Relaxed structures from a DFT study of HF adsorbed on bare W(110)

They can include metastable forms and reference structures, such as a clean host or a free molecule. Learned potentials proposed many of the starting structures, and made any amorphous part.

A slab (FHW64), relaxed in r2SCAN+rVV10 with the first 32 atoms held:
66
Lattice="10.9511 0 0 -3.6504 10.3248 0 0 0 24" pbc="T T F"
W 0.913 1.291 5
W 3.65 1.291 5
W 6.388 1.291 5
W 9.126 1.291 5
W 0 3.872 5
W 2.738 3.872 5
W 5.476 3.872 5
W 8.213 3.872 5
W -0.913 6.453 5
W 1.825 6.453 5
W 4.563 6.453 5
W 7.301 6.453 5
W -1.825 9.034 5
W 0.913 9.034 5
W 3.65 9.034 5
W 6.388 9.034 5
W 0 0 7.235
W 2.738 0 7.235
W 5.476 0 7.235
W 8.213 0 7.235
W -0.913 2.581 7.235
W 1.825 2.581 7.235
W 4.563 2.581 7.235
W 7.301 2.581 7.235
W -1.825 5.162 7.235
W 0.913 5.162 7.235
W 3.65 5.162 7.235
W 6.388 5.162 7.235
W -2.738 7.744 7.235
W 0 7.744 7.235
W 2.738 7.744 7.235
W 5.476 7.744 7.235
W 0.913 1.29 9.477
W 3.651 1.291 9.476
W 6.388 1.291 9.479
W 9.127 1.292 9.479
W 0 3.871 9.476
W 2.731 3.876 9.481
W 5.475 3.872 9.476
W 8.212 3.872 9.477
W -0.906 6.448 9.481
W 1.823 6.45 9.483
W 4.563 6.454 9.479
W 7.301 6.454 9.476
W -1.825 9.034 9.476
W 0.914 9.035 9.479
W 3.651 9.036 9.476
W 6.389 9.035 9.479
W 2.738 0.002 11.641
W 5.476 0.002 11.645
W 1.824 2.572 11.628
W 4.561 2.585 11.642
W 7.297 2.579 11.641
W 10.032 2.572 11.634
W 3.667 5.174 11.63
W 6.39 5.163 11.641
W 9.118 5.159 11.628
W -2.733 7.742 11.641
W 5.478 7.745 11.645
W 0.006 7.763 11.631
W 2.747 7.757 11.644
W 4.56 10.32 11.645
W 7.3 10.321 11.641
W 0.91 5.158 11.695
H 1.615 6.144 13.853
F 1.073 5.381 14.057

A slab (FHW64), relaxed in r2SCAN+rVV10 with the first 32 atoms held:
66
Lattice="10.9511 0 0 -3.6504 10.3248 0 0 0 24" pbc="T T F"
W 0.913 1.291 5
W 3.65 1.291 5
W 6.388 1.291 5
W 9.126 1.291 5
W 0 3.872 5
W 2.738 3.872 5
W 5.476 3.872 5
W 8.213 3.872 5
W -0.913 6.453 5
W 1.825 6.453 5
W 4.563 6.453 5
W 7.301 6.453 5
W -1.825 9.034 5
W 0.913 9.034 5
W 3.65 9.034 5
W 6.388 9.034 5
W 0 0 7.235
W 2.738 0 7.235
W 5.476 0 7.235
W 8.213 0 7.235
W -0.913 2.581 7.235
W 1.825 2.581 7.235
W 4.563 2.581 7.235
W 7.301 2.581 7.235
W -1.825 5.162 7.235
W 0.913 5.162 7.235
W 3.65 5.162 7.235
W 6.388 5.162 7.235
W -2.738 7.744 7.235
W 0 7.744 7.235
W 2.738 7.744 7.235
W 5.476 7.744 7.235
W 0.912 1.289 9.476
W 3.649 1.29 9.479
W 6.388 1.291 9.476
W 9.125 1.29 9.479
W 0 3.87 9.479
W 2.74 3.874 9.483
W 5.469 3.876 9.481
W 8.213 3.871 9.476
W 1.832 6.449 9.481
W -0.912 6.453 9.476
W 4.563 6.454 9.476
W 7.302 6.453 9.477
W -1.825 9.033 9.479
W 0.912 9.033 9.476
W 3.65 9.035 9.477
W 6.387 9.033 9.479
W 0.003 0.005 11.645
W 8.215 0.004 11.641
W 1.816 2.568 11.644
W 4.557 2.562 11.631
W 7.296 2.582 11.642
W 10.036 2.58 11.645
W 0.897 5.151 11.63
W 6.397 5.166 11.628
W 9.124 5.162 11.641
W -2.734 7.746 11.641
W 0.003 7.74 11.641
W 2.739 7.753 11.628
W 5.482 7.753 11.634
W -0.913 10.322 11.645
W 1.825 10.323 11.641
W 3.653 5.166 11.695
H 2.952 4.179 13.857
F 3.494 4.943 14.058

A slab (FHW64), relaxed in r2SCAN+rVV10 with the first 32 atoms held:
66
Lattice="10.9511 0 0 -3.6504 10.3248 0 0 0 24" pbc="T T F"
W 0.913 1.291 5
W 3.65 1.291 5
W 6.388 1.291 5
W 9.126 1.291 5
W 0 3.872 5
W 2.738 3.872 5
W 5.476 3.872 5
W 8.213 3.872 5
W -0.913 6.453 5
W 1.825 6.453 5
W 4.563 6.453 5
W 7.301 6.453 5
W -1.825 9.034 5
W 0.913 9.034 5
W 3.65 9.034 5
W 6.388 9.034 5
W 0 0 7.235
W 2.738 0 7.235
W 5.476 0 7.235
W 8.213 0 7.235
W -0.913 2.581 7.235
W 1.825 2.581 7.235
W 4.563 2.581 7.235
W 7.301 2.581 7.235
W -1.825 5.162 7.235
W 0.913 5.162 7.235
W 3.65 5.162 7.235
W 6.388 5.162 7.235
W -2.738 7.744 7.235
W 0 7.744 7.235
W 2.738 7.744 7.235
W 5.476 7.744 7.235
W 0.91 1.291 9.479
W 3.651 1.294 9.48
W 6.389 1.291 9.482
W 9.127 1.29 9.478
W -0.007 3.874 9.479
W 2.735 3.87 9.475
W 5.476 3.873 9.48
W 8.218 3.868 9.479
W 1.822 6.45 9.471
W -0.923 6.453 9.499
W 4.559 6.455 9.464
W 7.307 6.455 9.493
W -1.827 9.04 9.483
W 0.912 9.043 9.47
W 3.652 9.037 9.474
W 6.397 9.031 9.478
W 2.735 0.003 11.64
W 5.467 0.005 11.64
W 8.213 0 11.639
W 1.814 2.588 11.638
W 4.559 2.57 11.645
W 7.301 2.572 11.636
W 10.031 2.597 11.638
W 6.336 5.135 11.609
W 3.63 5.169 11.633
W 2.755 7.742 11.629
W 5.458 7.728 11.632
W 0.04 7.793 11.636
W 7.306 10.306 11.64
W 9.12 5.137 11.704
W 0.919 5.178 11.651
W 8.17 7.754 11.71
H -0.152 6.194 12.782
F 8.504 6.402 13.312

A slab (FHW64), relaxed in rev-vdW-DF2 with the first 32 atoms held:
66
Lattice="10.9873 0 0 -3.6624 10.3589 0 0 0 24.0792" pbc="T T F"
W 0.916 1.295 5.016
W 3.662 1.295 5.016
W 6.409 1.295 5.016
W 9.156 1.295 5.016
W 0 3.885 5.016
W 2.747 3.885 5.016
W 5.494 3.885 5.016
W 8.24 3.885 5.016
W -0.916 6.474 5.016
W 1.831 6.474 5.016
W 4.578 6.474 5.016
W 7.325 6.474 5.016
W -1.831 9.064 5.016
W 0.916 9.064 5.016
W 3.662 9.064 5.016
W 6.409 9.064 5.016
W 0 0 7.259
W 2.747 0 7.259
W 5.494 0 7.259
W 8.24 0 7.259
W -0.916 2.59 7.259
W 1.831 2.59 7.259
W 4.578 2.59 7.259
W 7.325 2.59 7.259
W -1.831 5.179 7.259
W 0.916 5.179 7.259
W 3.662 5.179 7.259
W 6.409 5.179 7.259
W -2.747 7.77 7.259
W 0 7.77 7.259
W 2.747 7.77 7.259
W 5.494 7.77 7.259
W 0.915 1.294 9.504
W 3.657 1.299 9.508
W 6.409 1.295 9.503
W 9.155 1.294 9.504
W 0.006 3.88 9.508
W 2.745 3.881 9.51
W 5.494 3.886 9.506
W 8.241 3.886 9.503
W -0.915 6.474 9.503
W 1.833 6.475 9.506
W 4.579 6.476 9.502
W 7.325 6.475 9.505
W -1.831 9.063 9.504
W 0.917 9.065 9.503
W 3.663 9.065 9.506
W 6.411 9.066 9.505
W 5.492 0.004 11.673
W 1.829 2.586 11.716
W 4.594 2.601 11.665
W 7.327 2.59 11.673
W 10.064 2.585 11.662
W -1.827 5.179 11.673
W 0.922 5.198 11.664
W 3.671 5.192 11.678
W 6.411 5.18 11.677
W 0 7.771 11.673
W 2.747 7.771 11.677
W 5.49 7.764 11.676
W 8.239 7.765 11.673
W -0.917 10.35 11.662
W 7.319 10.35 11.668
W 4.575 10.357 11.673
H 2.538 3.639 13.87
F 2.013 2.864 14.132

A slab (FHW64), relaxed in vdW-DF2 with the first 32 atoms held:
66
Lattice="11.2424 0 0 -3.7475 10.5994 0 0 0 24.6384" pbc="T T F"
W 0.937 1.325 5.133
W 3.747 1.325 5.133
W 6.558 1.325 5.133
W 9.369 1.325 5.133
W 0 3.975 5.133
W 2.811 3.975 5.133
W 5.622 3.975 5.133
W 8.431 3.975 5.133
W -0.937 6.625 5.133
W 1.873 6.625 5.133
W 4.684 6.625 5.133
W 7.495 6.625 5.133
W -1.874 9.274 5.133
W 0.937 9.274 5.133
W 3.747 9.274 5.133
W 6.558 9.274 5.133
W 0 0 7.427
W 2.811 0 7.427
W 5.622 0 7.427
W 8.431 0 7.427
W -0.937 2.65 7.427
W 1.873 2.65 7.427
W 4.684 2.65 7.427
W 7.495 2.65 7.427
W -1.874 5.299 7.427
W 0.937 5.299 7.427
W 3.747 5.299 7.427
W 6.558 5.299 7.427
W -2.811 7.95 7.427
W 0 7.95 7.427
W 2.811 7.95 7.427
W 5.622 7.95 7.427
W 0.937 1.326 9.73
W 3.744 1.327 9.731
W 6.558 1.324 9.728
W 9.368 1.325 9.729
W 0.004 3.972 9.731
W 2.808 3.971 9.735
W 5.621 3.976 9.73
W 8.432 3.976 9.728
W -0.937 6.624 9.728
W 1.875 6.625 9.73
W 4.685 6.625 9.728
W 7.495 6.625 9.73
W -1.874 9.274 9.729
W 0.938 9.275 9.728
W 3.748 9.275 9.73
W 6.56 9.277 9.73
W 5.619 0.003 11.949
W 7.496 2.65 11.948
W 10.297 2.646 11.939
W 4.698 2.659 11.941
W -1.87 5.299 11.949
W 0.941 5.315 11.941
W 8.43 7.946 11.949
W 0 7.95 11.948
W -0.937 10.59 11.939
W 4.681 10.597 11.949
W 7.489 10.591 11.945
W 1.872 2.648 11.979
W 3.754 5.309 11.953
W 6.559 5.301 11.952
W 5.618 7.945 11.952
W 2.811 7.95 11.952
H 2.57 3.646 14.499
F 2.032 2.874 14.648

A slab (FHW64), relaxed in RPBE with the first 32 atoms held:
66
Lattice="11.0749 0 0 -3.6916 10.4415 0 0 0 24.2712" pbc="T T F"
W 0.923 1.306 5.057
W 3.691 1.306 5.057
W 6.46 1.306 5.057
W 9.229 1.306 5.057
W 0 3.916 5.057
W 2.769 3.916 5.057
W 5.538 3.916 5.057
W 8.306 3.916 5.057
W -0.923 6.526 5.057
W 1.846 6.526 5.057
W 4.615 6.526 5.057
W 7.383 6.526 5.057
W -1.846 9.136 5.057
W 0.923 9.136 5.057
W 3.691 9.136 5.057
W 6.46 9.136 5.057
W 0 0 7.317
W 2.769 0 7.317
W 5.538 0 7.317
W 8.306 0 7.317
W -0.923 2.61 7.317
W 1.846 2.61 7.317
W 4.615 2.61 7.317
W 7.384 2.61 7.317
W -1.846 5.22 7.317
W 0.923 5.22 7.317
W 3.691 5.22 7.317
W 6.46 5.22 7.317
W -2.769 7.831 7.317
W 0 7.831 7.317
W 2.769 7.831 7.317
W 5.538 7.831 7.317
W 0.921 1.303 9.581
W 3.692 1.305 9.586
W 6.46 1.306 9.585
W 9.229 1.305 9.584
W 0 3.916 9.586
W 2.769 3.915 9.586
W 5.537 3.915 9.586
W 8.306 3.916 9.585
W -0.922 6.525 9.585
W 1.846 6.526 9.586
W 4.616 6.528 9.581
W 7.384 6.526 9.584
W -1.846 9.136 9.584
W 0.923 9.136 9.585
W 3.691 9.137 9.584
W 6.46 9.136 9.584
W 0.001 0.002 11.762
W 2.77 0 11.766
W 5.537 0.001 11.765
W 8.306 0 11.765
W -0.923 2.611 11.765
W 1.844 2.608 11.766
W 4.612 2.612 11.771
W 7.382 2.61 11.765
W -1.845 5.221 11.765
W 0.924 5.22 11.77
W 3.693 5.223 11.766
W 6.46 5.22 11.766
W -2.769 7.831 11.765
W 0 7.831 11.765
W 2.768 7.831 11.765
W 5.536 7.829 11.762
H 2.879 3.84 14.315
F 2.881 3.844 15.261

A slab (FHW64), relaxed in rev-vdW-DF2 with the first 32 atoms held:
66
Lattice="10.9873 0 0 -3.6624 10.3589 0 0 0 24.0792" pbc="T T F"
W 0.916 1.295 5.016
W 3.662 1.295 5.016
W 6.409 1.295 5.016
W 9.156 1.295 5.016
W 0 3.885 5.016
W 2.747 3.885 5.016
W 5.494 3.885 5.016
W 8.24 3.885 5.016
W -0.916 6.474 5.016
W 1.831 6.474 5.016
W 4.578 6.474 5.016
W 7.325 6.474 5.016
W -1.831 9.064 5.016
W 0.916 9.064 5.016
W 3.662 9.064 5.016
W 6.409 9.064 5.016
W 0 0 7.259
W 2.747 0 7.259
W 5.494 0 7.259
W 8.24 0 7.259
W -0.916 2.59 7.259
W 1.831 2.59 7.259
W 4.578 2.59 7.259
W 7.325 2.59 7.259
W -1.831 5.179 7.259
W 0.916 5.179 7.259
W 3.662 5.179 7.259
W 6.409 5.179 7.259
W -2.747 7.77 7.259
W 0 7.77 7.259
W 2.747 7.77 7.259
W 5.494 7.77 7.259
W 0.913 1.297 9.504
W 3.656 1.299 9.505
W 6.408 1.301 9.515
W 9.156 1.295 9.498
W -0.005 3.885 9.5
W 2.748 3.882 9.501
W 5.493 3.884 9.523
W 8.234 3.883 9.515
W -0.921 6.475 9.506
W 1.829 6.476 9.506
W 4.581 6.474 9.501
W 7.319 6.478 9.505
W -1.832 9.065 9.508
W 0.914 9.068 9.507
W 3.661 9.069 9.5
W 6.407 9.065 9.504
W 2.736 0.007 11.676
W 8.218 0.003 11.666
W 10.977 0.007 11.668
W 7.382 2.549 11.689
W 1.85 2.595 11.668
W 4.53 2.599 11.697
W 10.061 2.609 11.666
W -1.819 5.203 11.665
W 0.895 5.183 11.692
W 3.63 5.202 11.675
W 6.385 5.222 11.697
W 5.495 7.749 11.668
W -0.032 7.792 11.673
W 2.737 7.787 11.692
W 8.231 7.778 11.676
W 1.813 10.339 11.665
H 2.363 6.098 12.796
F 6.166 3.409 13.199

A slab (FHW64), relaxed in vdW-DF2 with the first 32 atoms held:
66
Lattice="11.2424 0 0 -3.7475 10.5994 0 0 0 24.6384" pbc="T T F"
W 0.937 1.325 5.133
W 3.747 1.325 5.133
W 6.558 1.325 5.133
W 9.369 1.325 5.133
W 0 3.975 5.133
W 2.811 3.975 5.133
W 5.622 3.975 5.133
W 8.431 3.975 5.133
W -0.937 6.625 5.133
W 1.873 6.625 5.133
W 4.684 6.625 5.133
W 7.495 6.625 5.133
W -1.874 9.274 5.133
W 0.937 9.274 5.133
W 3.747 9.274 5.133
W 6.558 9.274 5.133
W 0 0 7.427
W 2.811 0 7.427
W 5.622 0 7.427
W 8.431 0 7.427
W -0.937 2.65 7.427
W 1.873 2.65 7.427
W 4.684 2.65 7.427
W 7.495 2.65 7.427
W -1.874 5.299 7.427
W 0.937 5.299 7.427
W 3.747 5.299 7.427
W 6.558 5.299 7.427
W -2.811 7.95 7.427
W 0 7.95 7.427
W 2.811 7.95 7.427
W 5.622 7.95 7.427
W 0.934 1.327 9.727
W 3.741 1.331 9.732
W 6.558 1.332 9.742
W 9.369 1.324 9.719
W -0.005 3.975 9.725
W 2.812 3.974 9.725
W 5.621 3.974 9.749
W 8.425 3.972 9.742
W -0.942 6.626 9.731
W 1.872 6.627 9.73
W 4.686 6.624 9.725
W 7.487 6.628 9.732
W -1.875 9.275 9.732
W 0.935 9.279 9.732
W 3.745 9.279 9.725
W 6.556 9.276 9.727
W 8.407 0.004 11.942
W 11.229 0.01 11.943
W 1.892 2.652 11.942
W 10.293 2.671 11.942
W -1.856 5.33 11.938
W 5.626 7.93 11.942
W 1.851 10.573 11.938
W 2.797 0.002 11.953
W 7.571 2.596 11.969
W 4.616 2.655 11.97
W 0.914 5.302 11.968
W 3.721 5.318 11.95
W 6.531 5.363 11.97
W -0.038 7.977 11.95
W 2.801 7.97 11.968
W 8.426 7.962 11.953
H 2.441 6.223 13.071
F 6.345 3.463 13.511

A slab (FHW64), relaxed in RPBE with the first 32 atoms held:
66
Lattice="11.0749 0 0 -3.6916 10.4415 0 0 0 24.2712" pbc="T T F"
W 0.923 1.306 5.057
W 3.691 1.306 5.057
W 6.46 1.306 5.057
W 9.229 1.306 5.057
W 0 3.916 5.057
W 2.769 3.916 5.057
W 5.538 3.916 5.057
W 8.306 3.916 5.057
W -0.923 6.526 5.057
W 1.846 6.526 5.057
W 4.615 6.526 5.057
W 7.383 6.526 5.057
W -1.846 9.136 5.057
W 0.923 9.136 5.057
W 3.691 9.136 5.057
W 6.46 9.136 5.057
W 0 0 7.317
W 2.769 0 7.317
W 5.538 0 7.317
W 8.306 0 7.317
W -0.923 2.61 7.317
W 1.846 2.61 7.317
W 4.615 2.61 7.317
W 7.384 2.61 7.317
W -1.846 5.22 7.317
W 0.923 5.22 7.317
W 3.691 5.22 7.317
W 6.46 5.22 7.317
W -2.769 7.831 7.317
W 0 7.831 7.317
W 2.769 7.831 7.317
W 5.538 7.831 7.317
W 0.921 1.307 9.583
W 3.687 1.309 9.585
W 6.461 1.311 9.595
W 9.228 1.306 9.577
W -0.005 3.915 9.578
W 2.77 3.914 9.581
W 5.538 3.914 9.602
W 8.301 3.913 9.595
W -0.927 6.527 9.585
W 1.845 6.527 9.585
W 4.617 6.525 9.581
W 7.378 6.529 9.585
W -1.847 9.137 9.587
W 0.921 9.139 9.586
W 3.691 9.14 9.578
W 6.459 9.137 9.583
W 2.757 0.003 11.769
W 8.282 0.003 11.758
W 11.064 0.007 11.761
W 1.865 2.614 11.761
W 4.565 2.616 11.785
W 7.438 2.572 11.794
W 10.14 2.632 11.758
W -1.828 5.247 11.755
W 0.908 5.224 11.784
W 3.667 5.238 11.772
W 6.439 5.266 11.785
W 2.761 7.845 11.784
W 5.54 7.811 11.761
W 8.299 7.841 11.769
W -0.031 7.853 11.768
W 1.826 10.416 11.755
H 2.391 6.14 12.886
F 6.272 3.396 13.362
